Relaxed crystal structures

MnGaB (I4/mmm), relaxed in r2SCAN:
{"group": "I4/mmm", "cell": {"a": 2.747, "c": 18.51}, "sites": [["Mn", "4e", 0, 0, 0.1629], ["Ga", "4e", 0, 0, 0.4315], ["B", "4d", 0, 0.5, 0.25]]}

MnGaB (Pnma), relaxed in r2SCAN:
{"group": "Pnma", "cell": {"a": 5.929, "b": 3.378, "c": 6.504}, "sites": [["Ga", "4c", 0.0234, 0.25, 0.6703], ["Mn", "4c", 0.1498, 0.25, 0.0568], ["B", "4c", 0.274, 0.25, 0.3706]]}

MnGaB (Cmcm), relaxed in r2SCAN:
{"group": "Cmcm", "cell": {"a": 2.97, "b": 204.791, "c": 2.946}, "sites": [["B", "4c", 0, 0.0025, 0.25], ["B", "4c", 0.5, 0.0161, 0.75], ["B", "4c", 0.5, 0.0212, 0.25], ["B", "4c", 0, 0.0347, 0.75], ["B", "4c", 0, 0.0398, 0.25], ["B", "4c", 0.5, 0.0533, 0.75], ["B", "4c", 0.5, 0.0584, 0.25], ["B", "4c", 0, 0.0719, 0.75], ["B", "4c", 0, 0.077, 0.25], ["B", "4c", 0.5, 0.0906, 0.75], ["B", "4c", 0.5, 0.0956, 0.25], ["B", "4c", 0, 0.1093, 0.75], ["B", "4c", 0, 0.114, 0.25], ["Mn", "4c", 0.5, 0.0054, 0.75], ["Mn", "4c", 0, 0.0133, 0.25], ["Mn", "4c", 0, 0.024, 0.75], ["Mn", "4c", 0.5, 0.0319, 0.25], ["Mn", "4c", 0.5, 0.0426, 0.75], ["Mn", "4c", 0, 0.0505, 0.25], ["Mn", "4c", 0, 0.0612, 0.75], ["Mn", "4c", 0.5, 0.0691, 0.25], ["Mn", "4c", 0.5, 0.0798, 0.75], ["Mn", "4c", 0, 0.0877, 0.25], ["Mn", "4c", 0, 0.0985, 0.75], ["Mn", "4c", 0.5, 0.1064, 0.25], ["Mn", "4c", 0.5, 0.1175, 0.75], ["Ga", "4c", 0, 0.1257, 0.25], ["Ga", "4c", 0.5, 0.1359, 0.75], ["Ga", "4c", 0, 0.1461, 0.25], ["Ga", "4c", 0.5, 0.156, 0.75], ["Ga", "4c", 0, 0.1658, 0.25], ["Ga", "4c", 0.5, 0.1758, 0.75], ["Ga", "4c", 0, 0.1856, 0.25], ["Ga", "4c", 0.5, 0.1955, 0.75], ["Ga", "4c", 0, 0.2055, 0.25], ["Ga", "4c", 0.5, 0.2154, 0.75], ["Ga", "4c", 0, 0.2253, 0.25], ["Ga", "4c", 0.5, 0.2352, 0.75], ["Ga", "4c", 0, 0.2451, 0.25]]}

MnGaB (P2/c), relaxed in r2SCAN:
{"group": "P2/c", "cell": {"a": 4.244, "b": 46.615, "c": 4.265, "beta": 89.04}, "sites": [["Mn", "2e", 0, 0.0172, 0.75], ["Mn", "2f", 0.5, 0.0172, 0.25], ["B", "2e", 0, 0.0298, 0.25], ["B", "2f", 0.5, 0.0298, 0.75], ["B", "4g", 0.25, 0.0515, 0], ["Mn", "4g", 0.75, 0.0641, 0], ["Mn", "4g", 0.25, 0.0985, 0], ["B", "4g", 0.75, 0.1111, 0], ["B", "2e", 0, 0.1328, 0.75], ["B", "2f", 0.5, 0.1328, 0.25], ["Mn", "2e", 0, 0.1454, 0.25], ["Mn", "2f", 0.5, 0.1454, 0.75], ["Mn", "2e", 0, 0.1798, 0.75], ["Mn", "2f", 0.5, 0.1798, 0.25], ["B", "2e", 0, 0.1922, 0.25], ["B", "2f", 0.5, 0.1923, 0.75], ["B", "4g", 0.25, 0.2128, 0], ["Mn", "4g", 0.7499, 0.2278, 0.0018], ["Ga", "4g", 0.2497, 0.2621, 0.993], ["Ga", "4g", 0.2511, 0.3147, 0.0638], ["Ga", "4g", 0.7495, 0.3483, 0.9355], ["Ga", "4g", 0.7508, 0.3997, 0.073], ["Ga", "4g", 0.2494, 0.4325, 0.9273], ["Ga", "4g", 0.2507, 0.4837, 0.074]]}

MnGaB (Imma), relaxed in r2SCAN:
{"group": "Imma", "cell": {"a": 2.994, "b": 2.93, "c": 206.933}, "sites": [["B", "4e", 0, 0.25, 0.0025], ["B", "4e", 0.5, 0.75, 0.0159], ["B", "4e", 0.5, 0.25, 0.0209], ["B", "4e", 0, 0.75, 0.0343], ["B", "4e", 0, 0.25, 0.0393], ["B", "4e", 0.5, 0.75, 0.0527], ["B", "4e", 0.5, 0.25, 0.0578], ["B", "4e", 0, 0.75, 0.0711], ["B", "4e", 0, 0.25, 0.0762], ["B", "4e", 0.5, 0.75, 0.0896], ["B", "4e", 0.5, 0.25, 0.0946], ["B", "4e", 0, 0.75, 0.108], ["B", "4e", 0, 0.25, 0.1127], ["Mn", "4e", 0.5, 0.75, 0.0053], ["Mn", "4e", 0, 0.25, 0.0131], ["Mn", "4e", 0, 0.75, 0.0237], ["Mn", "4e", 0.5, 0.25, 0.0315], ["Mn", "4e", 0.5, 0.75, 0.0421], ["Mn", "4e", 0, 0.25, 0.0499], ["Mn", "4e", 0, 0.75, 0.0605], ["Mn", "4e", 0.5, 0.25, 0.0683], ["Mn", "4e", 0.5, 0.75, 0.079], ["Mn", "4e", 0, 0.25, 0.0868], ["Mn", "4e", 0, 0.75, 0.0974], ["Mn", "4e", 0.5, 0.25, 0.1052], ["Mn", "4e", 0.5, 0.75, 0.1161], ["Ga", "4e", 0, 0.25, 0.1239], ["Ga", "4e", 0, 0.25, 0.136], ["Ga", "4e", 0.5, 0.75, 0.1446], ["Ga", "4e", 0, 0.75, 0.1554], ["Ga", "4e", 0.5, 0.25, 0.1644], ["Ga", "4e", 0, 0.25, 0.1752], ["Ga", "4e", 0.5, 0.75, 0.1842], ["Ga", "4e", 0, 0.75, 0.1952], ["Ga", "4e", 0.5, 0.25, 0.2043], ["Ga", "4e", 0, 0.25, 0.2152], ["Ga", "4e", 0.5, 0.75, 0.2244], ["Ga", "4e", 0, 0.75, 0.2354], ["Ga", "4e", 0.5, 0.25, 0.2446]]}

MnGaB (Pmmm), relaxed in r2SCAN:
{"group": "Pmmm", "cell": {"a": 2.883, "b": 2.945, "c": 16.713}, "sites": [["Mn", "1b", 0.5, 0, 0], ["B", "2r", 0, 0.5, 0.0528], ["B", "2q", 0, 0, 0.1071], ["Mn", "2t", 0.5, 0.5, 0.1487], ["Ga", "2q", 0, 0, 0.2494], ["Ga", "2q", 0, 0, 0.3979], ["Mn", "1h", 0.5, 0.5, 0.5]]}

MnGaB (C2/m), relaxed in r2SCAN:
{"group": "C2/m", "cell": {"a": 5.85, "b": 5.914, "c": 42.054, "beta": 90.49}, "sites": [["B", "4i", 0.1258, 0, 0.0123], ["B", "4i", 0.6258, 0, 0.0123], ["Mn", "8j", 0.3766, 0.25, 0.0266], ["Mn", "4i", 0.129, 0, 0.0651], ["Mn", "4i", 0.629, 0, 0.0651], ["B", "8j", 0.3799, 0.25, 0.079], ["B", "8j", 0.1313, 0.25, 0.1021], ["Mn", "4i", 0.3825, 0, 0.1226], ["Mn", "4i", 0.8826, 0, 0.1226], ["B", "8j", 0.1338, 0.2502, 0.1431], ["B", "8j", 0.3852, 0.25, 0.165], ["Mn", "4i", 0.1362, 0, 0.1807], ["Mn", "4i", 0.6361, 0, 0.1809], ["Ga", "8j", 0.3888, 0.2503, 0.2204], ["Ga", "8j", 0.3933, 0.2509, 0.2802], ["Mn", "4i", 0.6444, 0, 0.315], ["Ga", "8j", 0.3869, 0.2415, 0.3491], ["Ga", "8j", 0.6431, 0.26, 0.4031], ["Mn", "4i", -0.1171, 0, 0.4381], ["Ga", "8j", 0.6218, 0.2387, 0.4731]]}

MnGaB (Pmmn), relaxed in r2SCAN:
{"group": "Pmmn", "origin": 2, "cell": {"a": 2.938, "b": 2.985, "c": 47.776}, "sites": [["Mn", "2a", 0.25, 0.25, 0.063], ["Mn", "2a", 0.25, 0.25, 0.2242], ["Mn", "2a", 0.25, 0.25, 0.9032], ["Mn", "2b", 0.25, 0.75, 0.0169], ["Mn", "2b", 0.25, 0.75, 0.1431], ["Mn", "2b", 0.25, 0.75, 0.8231], ["Ga", "2a", 0.25, 0.25, 0.3476], ["Ga", "2a", 0.25, 0.25, 0.5195], ["Ga", "2a", 0.25, 0.25, 0.6898], ["Ga", "2a", 0.25, 0.25, 0.7422], ["Ga", "2b", 0.25, 0.75, 0.3947], ["Ga", "2b", 0.25, 0.75, 0.5664], ["B", "2a", 0.25, 0.25, 0.109], ["B", "2a", 0.25, 0.25, 0.7906], ["B", "2a", 0.25, 0.25, 0.9492], ["B", "2b", 0.25, 0.75, 0.1891], ["B", "2b", 0.25, 0.75, 0.8692], ["B", "2b", 0.25, 0.75, 0.9709]]}
